Relaxed structures: Fm-3m LiF(100) on I4/mmm KAgO(110)

10 cells of LiF(100) on 2 of KAgO(110), with [011] along [001]; the film is strained by −1.4% and −3.6% in the plane and +2.0% along its normal. The learned potential PET-MAD placed the film on the substrate, for up to three pairs of terminations. DFT then relaxed up to 6 Å on each side of the interface, with the rest of the substrate held and the rest of the film rigid, and the same atoms of each slab alone.

The interface (24 Ag, 90 F, 24 K, 90 Li and 24 O atoms), relaxed in r2SCAN+rVV10:
252
Lattice="5.4058 0 0 0 13.8209 0 0 0 50.4" pbc="T T F"
K 0.003 2.284 6.566
K 2.707 4.626 6.569
K 2.706 9.194 6.566
K 0.004 11.537 6.569
O 2.706 2.049 6.85
O 0.004 4.86 6.847
Ag 0.001 6.909 6.84
O 0.003 8.96 6.85
O 2.707 11.771 6.847
Ag 2.704 13.819 6.84
Ag 2.705 2.085 8.898
Ag 0.003 4.83 8.895
Ag 0.002 8.995 8.898
Ag 2.706 11.74 8.895
O 2.703 2.047 10.943
O 0 4.864 10.943
O 0 8.957 10.943
O 2.703 11.774 10.943
Ag 2.703 0 10.963
Ag 0 6.91 10.963
K 0 2.214 11.109
K 2.703 4.697 11.109
K 2.703 9.124 11.109
K 0 11.607 11.109
K 2.703 2.214 13.592
K 0 4.697 13.592
K 0 9.124 13.592
K 2.703 11.607 13.592
Ag 0 0 13.739
Ag 2.703 6.91 13.739
O 0 2.047 13.759
O 2.703 4.864 13.759
O 2.703 8.957 13.759
O 0 11.774 13.759
Ag 0 2.067 15.806
Ag 2.703 4.843 15.806
Ag 2.703 8.977 15.806
Ag 0 11.754 15.806
Ag 0 0 17.873
O 0 2.047 17.853
O 2.703 4.864 17.853
Ag 2.703 6.91 17.873
O 2.703 8.957 17.853
O 0 11.774 17.853
K 2.703 2.214 18.02
K 0 4.697 18.02
K 0 9.124 18.02
K 2.703 11.607 18.02
K 5.401 2.212 20.514
K 2.698 4.697 20.515
K 2.7 9.127 20.482
K 5.405 11.607 20.482
O 5.402 8.941 20.606
O 2.703 11.792 20.61
Ag 2.701 0.019 20.664
O 2.699 2.068 20.739
O 5.401 4.843 20.735
Ag 5.402 6.893 20.66
Ag 5.393 9.006 22.649
Ag 2.693 11.728 22.653
Ag 2.692 2.079 22.791
Ag 5.394 4.833 22.786
Ag 5.385 6.959 24.7
O 5.383 8.993 24.682
O 2.681 11.74 24.687
Ag 2.683 13.775 24.709
O 2.685 2.014 24.863
O 5.386 4.9 24.858
K 5.389 2.255 25.017
K 2.685 4.661 25.011
K 2.682 9.174 24.983
K 5.385 11.553 24.989
Li 2.682 2.056 26.899
Li 5.383 4.895 26.897
F 1.33 3.482 27.361
F 4.032 3.483 27.367
F 1.302 0.733 27.518
F 4.059 0.733 27.519
F 1.354 6.236 27.514
F 4.005 6.236 27.514
Li 5.382 7.632 27.52
Li 2.68 13.159 27.536
F 1.359 9.022 27.581
F 3.999 9.021 27.581
F 1.296 11.771 27.586
F 4.064 11.771 27.586
Li 2.679 7.594 27.726
Li 5.383 10.338 27.724
Li 2.68 10.456 27.71
Li 5.383 13.195 27.726
Li 5.385 2.147 27.768
Li 2.678 4.822 27.764
Li 1.371 0.76 29.591
Li 3.987 0.76 29.588
F 5.383 2.115 29.617
Li 1.328 3.485 29.619
Li 4.03 3.485 29.61
F 2.679 4.856 29.615
Li 1.282 6.211 29.585
Li 4.075 6.21 29.583
F 2.679 7.607 29.63
F 5.382 7.625 29.596
Li 1.328 8.993 29.642
Li 4.029 8.994 29.643
F 2.679 10.4 29.641
F 5.382 10.391 29.643
Li 1.327 11.797 29.645
Li 4.031 11.798 29.645
F 2.679 13.168 29.599
F 5.382 13.184 29.633
F 2.679 2.131 29.673
F 5.382 4.839 29.67
F 1.327 0.723 31.657
F 4.03 0.723 31.658
Li 2.679 2.113 31.653
Li 5.38 2.107 31.669
F 1.327 3.486 31.671
F 4.03 3.486 31.671
Li 2.678 4.865 31.668
Li 5.38 4.859 31.653
F 1.327 6.249 31.656
F 4.03 6.249 31.656
Li 2.678 7.612 31.655
Li 5.38 7.616 31.663
F 1.327 9.01 31.653
F 4.03 9.01 31.653
Li 2.678 10.395 31.667
Li 5.381 10.395 31.667
F 1.327 11.782 31.654
F 4.03 11.782 31.653
Li 2.678 13.175 31.664
Li 5.381 13.179 31.657
Li 1.327 0.722 33.688
Li 4.029 0.722 33.688
F 2.678 2.104 33.688
F 5.381 2.104 33.688
Li 1.327 3.486 33.688
Li 4.029 3.486 33.688
F 2.678 4.868 33.688
F 5.381 4.868 33.688
Li 1.327 6.25 33.688
Li 4.029 6.25 33.688
F 2.678 7.633 33.688
F 5.381 7.633 33.688
Li 1.327 9.015 33.688
Li 4.029 9.015 33.688
F 2.678 10.397 33.688
F 5.381 10.397 33.688
Li 1.327 11.779 33.688
Li 4.029 11.779 33.688
F 2.678 13.161 33.688
F 5.381 13.161 33.688
F 1.327 0.722 35.711
F 4.029 0.722 35.711
Li 2.678 2.104 35.711
Li 5.381 2.104 35.711
F 1.327 3.486 35.711
F 4.029 3.486 35.711
Li 2.678 4.868 35.711
Li 5.381 4.868 35.711
F 1.327 6.25 35.711
F 4.029 6.25 35.711
Li 2.678 7.633 35.711
Li 5.381 7.633 35.711
F 1.327 9.015 35.711
F 4.029 9.015 35.711
Li 2.678 10.397 35.711
Li 5.381 10.397 35.711
F 1.327 11.779 35.711
F 4.029 11.779 35.711
Li 2.678 13.161 35.711
Li 5.381 13.161 35.711
Li 1.327 0.722 37.733
Li 4.029 0.722 37.733
F 2.678 2.104 37.733
F 5.381 2.104 37.733
Li 1.327 3.486 37.733
Li 4.029 3.486 37.733
F 2.678 4.868 37.733
F 5.381 4.868 37.733
Li 1.327 6.25 37.733
Li 4.029 6.25 37.733
F 2.678 7.633 37.733
F 5.381 7.633 37.733
Li 1.327 9.015 37.733
Li 4.029 9.015 37.733
F 2.678 10.397 37.733
F 5.381 10.397 37.733
Li 1.327 11.779 37.733
Li 4.029 11.779 37.733
F 2.678 13.161 37.733
F 5.381 13.161 37.733
F 1.327 0.722 39.756
F 4.029 0.722 39.756
Li 2.678 2.104 39.756
Li 5.381 2.104 39.756
F 1.327 3.486 39.756
F 4.029 3.486 39.756
Li 2.678 4.868 39.756
Li 5.381 4.868 39.756
F 1.327 6.25 39.756
F 4.029 6.25 39.756
Li 2.678 7.633 39.756
Li 5.381 7.633 39.756
F 1.327 9.015 39.756
F 4.029 9.015 39.756
Li 2.678 10.397 39.756
Li 5.381 10.397 39.756
F 1.327 11.779 39.756
F 4.029 11.779 39.756
Li 2.678 13.161 39.756
Li 5.381 13.161 39.756
Li 1.33 0.722 41.79
Li 4.033 0.722 41.79
F 2.681 2.104 41.784
F 5.384 2.104 41.784
Li 1.33 3.487 41.79
Li 4.033 3.487 41.79
F 2.681 4.868 41.784
F 5.384 4.868 41.784
Li 1.33 6.251 41.79
Li 4.033 6.251 41.79
F 2.681 7.632 41.784
F 5.384 7.632 41.784
Li 1.33 9.015 41.79
Li 4.033 9.015 41.79
F 2.681 10.396 41.784
F 5.384 10.396 41.784
Li 1.33 11.779 41.79
Li 4.033 11.779 41.79
F 2.681 13.161 41.784
F 5.384 13.161 41.784
F 1.331 0.722 43.841
F 4.034 0.722 43.841
Li 2.681 2.102 43.759
Li 5.384 2.102 43.759
F 1.331 3.486 43.841
F 4.034 3.486 43.841
Li 2.681 4.866 43.759
Li 5.384 4.866 43.759
F 1.331 6.25 43.841
F 4.034 6.25 43.841
Li 2.681 7.63 43.759
Li 5.384 7.63 43.759
F 1.331 9.014 43.841
F 4.034 9.014 43.841
Li 2.681 10.395 43.759
Li 5.384 10.395 43.759
F 1.331 11.778 43.841
F 4.034 11.778 43.841
Li 2.681 13.159 43.759
Li 5.384 13.159 43.759

The strained slab of Fm-3m LiF(100) alone (90 F and 90 Li atoms), relaxed in r2SCAN+rVV10:
180
Lattice="5.4058 0 0 0 13.8209 0 0 0 30.24" pbc="T T F"
F 1.327 0.722 7.003
F 4.029 0.722 7.003
F 1.327 3.487 7.002
F 4.029 3.487 7.003
F 1.327 6.251 7.003
F 4.029 6.251 7.003
F 1.327 9.015 7.002
F 4.029 9.015 7.003
F 1.327 11.779 7.002
F 4.029 11.779 7.002
Li 2.678 2.105 7.059
Li 5.381 2.104 7.062
Li 2.678 4.869 7.063
Li 5.381 4.868 7.059
Li 2.678 7.633 7.06
Li 5.381 7.633 7.061
Li 2.678 10.397 7.06
Li 5.381 10.397 7.061
Li 2.678 13.161 7.061
Li 5.381 13.161 7.06
Li 1.326 0.723 9.037
Li 4.028 0.723 9.036
F 2.677 2.105 9.049
F 5.38 2.105 9.048
Li 1.326 3.487 9.039
Li 4.029 3.487 9.038
F 2.677 4.869 9.048
F 5.38 4.869 9.049
Li 1.325 6.251 9.037
Li 4.029 6.251 9.037
F 2.677 7.633 9.049
F 5.38 7.633 9.049
Li 1.326 9.015 9.039
Li 4.029 9.015 9.038
F 2.677 10.398 9.049
F 5.38 10.398 9.049
Li 1.326 11.78 9.038
Li 4.029 11.78 9.038
F 2.677 13.162 9.048
F 5.38 13.162 9.049
F 1.325 0.723 11.073
F 4.028 0.723 11.073
Li 2.676 2.105 11.073
Li 5.379 2.105 11.075
F 1.325 3.488 11.073
F 4.028 3.488 11.073
Li 2.676 4.87 11.074
Li 5.379 4.87 11.073
F 1.325 6.252 11.073
F 4.028 6.252 11.073
Li 2.676 7.633 11.072
Li 5.379 7.634 11.074
F 1.325 9.016 11.073
F 4.028 9.016 11.073
Li 2.676 10.398 11.074
Li 5.379 10.398 11.073
F 1.325 11.78 11.073
F 4.028 11.78 11.073
Li 2.676 13.162 11.075
Li 5.379 13.162 11.072
Li 1.324 0.724 13.098
Li 4.027 0.724 13.098
F 2.675 2.106 13.098
F 5.378 2.106 13.098
Li 1.324 3.488 13.098
Li 4.027 3.488 13.098
F 2.675 4.87 13.098
F 5.378 4.87 13.098
Li 1.324 6.253 13.098
Li 4.027 6.253 13.098
F 2.675 7.635 13.098
F 5.378 7.635 13.098
Li 1.324 9.017 13.098
Li 4.027 9.017 13.098
F 2.675 10.399 13.098
F 5.378 10.399 13.098
Li 1.324 11.781 13.098
Li 4.027 11.781 13.098
F 2.675 13.163 13.098
F 5.378 13.163 13.098
F 1.324 0.724 15.121
F 4.027 0.724 15.121
Li 2.675 2.106 15.121
Li 5.378 2.106 15.121
F 1.324 3.488 15.121
F 4.027 3.488 15.121
Li 2.675 4.87 15.121
Li 5.378 4.87 15.121
F 1.324 6.253 15.121
F 4.027 6.253 15.121
Li 2.675 7.635 15.121
Li 5.378 7.635 15.121
F 1.324 9.017 15.121
F 4.027 9.017 15.121
Li 2.675 10.399 15.121
Li 5.378 10.399 15.121
F 1.324 11.781 15.121
F 4.027 11.781 15.121
Li 2.675 13.163 15.121
Li 5.378 13.163 15.121
Li 1.324 0.724 17.144
Li 4.027 0.724 17.144
F 2.675 2.106 17.144
F 5.378 2.106 17.144
Li 1.324 3.488 17.144
Li 4.027 3.488 17.144
F 2.675 4.87 17.144
F 5.378 4.87 17.144
Li 1.324 6.253 17.144
Li 4.027 6.253 17.144
F 2.675 7.635 17.144
F 5.378 7.635 17.144
Li 1.324 9.017 17.144
Li 4.027 9.017 17.144
F 2.675 10.399 17.144
F 5.378 10.399 17.144
Li 1.324 11.781 17.144
Li 4.027 11.781 17.144
F 2.675 13.163 17.144
F 5.378 13.163 17.144
F 1.324 0.724 19.166
F 4.027 0.724 19.166
Li 2.675 2.106 19.166
Li 5.378 2.106 19.166
F 1.324 3.488 19.166
F 4.027 3.488 19.166
Li 2.675 4.87 19.166
Li 5.378 4.87 19.166
F 1.324 6.253 19.166
F 4.027 6.253 19.166
Li 2.675 7.635 19.166
Li 5.378 7.635 19.166
F 1.324 9.017 19.166
F 4.027 9.017 19.166
Li 2.675 10.399 19.166
Li 5.378 10.399 19.166
F 1.324 11.781 19.166
F 4.027 11.781 19.166
Li 2.675 13.163 19.166
Li 5.378 13.163 19.166
Li 1.327 0.725 21.2
Li 4.03 0.725 21.2
F 2.679 2.106 21.194
F 5.381 2.106 21.194
Li 1.327 3.489 21.2
Li 4.03 3.489 21.2
F 2.679 4.87 21.194
F 5.381 4.87 21.194
Li 1.327 6.253 21.2
Li 4.03 6.253 21.2
F 2.679 7.634 21.194
F 5.381 7.634 21.194
Li 1.327 9.017 21.2
Li 4.03 9.017 21.2
F 2.679 10.399 21.194
F 5.381 10.399 21.194
Li 1.327 11.781 21.2
Li 4.03 11.781 21.2
F 2.679 13.163 21.194
F 5.381 13.163 21.194
Li 2.678 2.104 23.17
Li 5.381 2.104 23.17
Li 2.678 4.868 23.17
Li 5.381 4.868 23.17
Li 2.678 7.633 23.17
Li 5.381 7.633 23.17
Li 2.678 10.397 23.17
Li 5.381 10.397 23.17
Li 2.678 13.161 23.17
Li 5.381 13.161 23.17
F 1.329 0.724 23.252
F 4.031 0.724 23.252
F 1.329 3.488 23.252
F 4.031 3.488 23.252
F 1.329 6.252 23.252
F 4.031 6.252 23.252
F 1.329 9.016 23.252
F 4.031 9.016 23.252
F 1.329 11.78 23.252
F 4.031 11.78 23.252
